Relaxed structures: Pm-3m YAg(110) on Im-3m W(110)

4 cells of YAg(110) on 11 of W(110), with [1-10] along [1-13]; the film is strained by +2.6% and +2.6% in the plane and −2.2% along its normal. The learned potential PET-MAD placed the film on the substrate, for up to three pairs of terminations. DFT then relaxed up to 6 Å on each side of the interface, with the rest of the substrate held and the rest of the film rigid, and the same atoms of each slab alone.

The interface (20 Ag, 66 W and 20 Y atoms), relaxed in r2SCAN+rVV10:
106
Lattice="0.9119 5.1584 0 -14.5901 2.5792 0 0 0 38.4" pbc="T T F"
W -7.294 1.292 7.434
W -4.559 1.292 7.434
W -1.823 1.292 7.434
W -13.677 3.871 7.434
W -10.942 3.871 7.434
W -8.206 3.871 7.434
W -5.47 3.871 7.434
W -2.735 3.871 7.434
W 0.001 3.872 7.434
W -11.854 6.451 7.434
W -9.118 6.451 7.434
W 0.001 0.001 9.585
W -11.853 2.58 9.585
W -9.118 2.58 9.585
W -6.382 2.58 9.585
W -3.646 2.58 9.585
W -0.911 2.58 9.585
W -12.765 5.16 9.585
W -10.029 5.16 9.585
W -7.294 5.16 9.585
W -4.558 5.16 9.585
W -1.822 5.16 9.585
W -7.295 1.29 11.813
W -4.559 1.29 11.813
W -1.824 1.29 11.813
W -13.678 3.869 11.813
W -10.943 3.869 11.813
W -8.207 3.869 11.813
W -5.471 3.869 11.813
W -2.736 3.869 11.813
W 0 3.869 11.813
W -11.854 6.448 11.813
W -9.119 6.448 11.813
W -11.853 2.57 14.048
W -3.648 2.59 14.038
W -0.908 2.58 14.032
W -12.762 5.15 14.047
W -4.566 5.17 14.05
W -1.828 5.164 14.036
W 0.91 5.152 14.035
W -9.119 2.58 14.063
W -6.386 2.587 14.054
W -10.029 5.154 14.057
W -7.297 5.162 14.059
W -7.292 1.321 16.309
W -4.562 1.322 16.281
W -1.825 1.296 16.256
W -13.675 3.847 16.276
W -10.948 3.836 16.301
W -8.211 3.863 16.309
W -5.466 3.892 16.289
W -2.735 3.889 16.259
W 0.001 3.862 16.257
W -11.863 6.427 16.281
W -9.117 6.447 16.306
W -0.94 2.554 18.42
W -1.776 5.247 18.427
W -11.895 2.483 18.521
W -6.35 2.648 18.525
W -3.606 2.678 18.504
W -12.849 5.045 18.468
W -10.112 5.093 18.456
W 0.883 5.088 18.489
W -7.238 5.203 18.481
W -4.473 5.258 18.464
W -9.126 2.577 18.573
Ag 0.158 1.342 20.933
Ag -4.086 1.368 20.92
Ag -7.386 1.96 21.004
Ag -11.062 3.397 20.974
Y -1.604 3.874 21.021
Y -8.806 5.322 21.029
Y -5.286 4.291 21.085
Y -12.324 6.189 21.094
Y -1.947 1.339 23.412
Y -5.6 1.969 23.539
Y -9.238 2.682 23.458
Y -12.867 3.37 23.533
Ag 0.283 3.567 23.517
Ag -3.306 4.33 23.545
Ag -6.985 5.022 23.573
Ag -10.604 5.491 23.57
Ag -0.129 1.054 25.976
Ag -3.777 1.699 25.976
Ag -7.424 2.344 25.976
Ag -11.072 2.988 25.976
Y -1.497 3.956 25.976
Y -5.144 4.601 25.976
Y -8.792 5.245 25.976
Y -12.439 5.89 25.976
Y -1.952 1.372 28.453
Y -5.6 2.017 28.453
Y -9.247 2.661 28.453
Y -12.895 3.306 28.453
Ag 0.325 3.627 28.535
Ag -3.322 4.271 28.535
Ag -6.97 4.916 28.535
Ag -10.617 5.561 28.535
Ag -0.13 1.05 30.782
Ag -3.777 1.695 30.782
Ag -7.425 2.34 30.782
Ag -11.072 2.985 30.782
Y -1.495 3.954 30.93
Y -5.142 4.599 30.93
Y -8.79 5.244 30.93
Y -12.437 5.888 30.93

The strained slab of Pm-3m YAg(110) alone (20 Ag and 20 Y atoms), relaxed in r2SCAN+rVV10:
40
Lattice="0.9119 5.1584 0 -14.5901 2.5792 0 0 0 23.04" pbc="T T F"
Y -1.505 3.961 6.566
Y -5.152 4.606 6.566
Y -8.8 5.251 6.566
Y -12.447 5.896 6.566
Ag -0.138 1.059 6.734
Ag -3.785 1.704 6.734
Ag -7.433 2.349 6.735
Ag -11.08 2.994 6.734
Ag 0.318 3.638 8.979
Ag -3.329 4.283 8.979
Ag -6.977 4.928 8.979
Ag -10.624 5.572 8.979
Y -1.962 1.382 9.055
Y -5.609 2.027 9.055
Y -9.257 2.672 9.055
Y -12.904 3.317 9.055
Ag -0.137 1.061 11.52
Ag -3.785 1.706 11.52
Ag -7.432 2.351 11.52
Ag -11.08 2.995 11.52
Y -1.505 3.963 11.52
Y -5.153 4.607 11.52
Y -8.8 5.252 11.52
Y -12.448 5.897 11.52
Y -1.96 1.379 13.996
Y -5.608 2.023 13.996
Y -9.255 2.668 13.996
Y -12.903 3.313 13.996
Ag 0.317 3.633 14.079
Ag -3.33 4.278 14.079
Ag -6.978 4.923 14.079
Ag -10.626 5.568 14.079
Ag -0.138 1.057 16.326
Ag -3.786 1.702 16.326
Ag -7.433 2.347 16.326
Ag -11.081 2.991 16.326
Y -1.503 3.961 16.474
Y -5.15 4.606 16.474
Y -8.798 5.25 16.474
Y -12.445 5.895 16.474
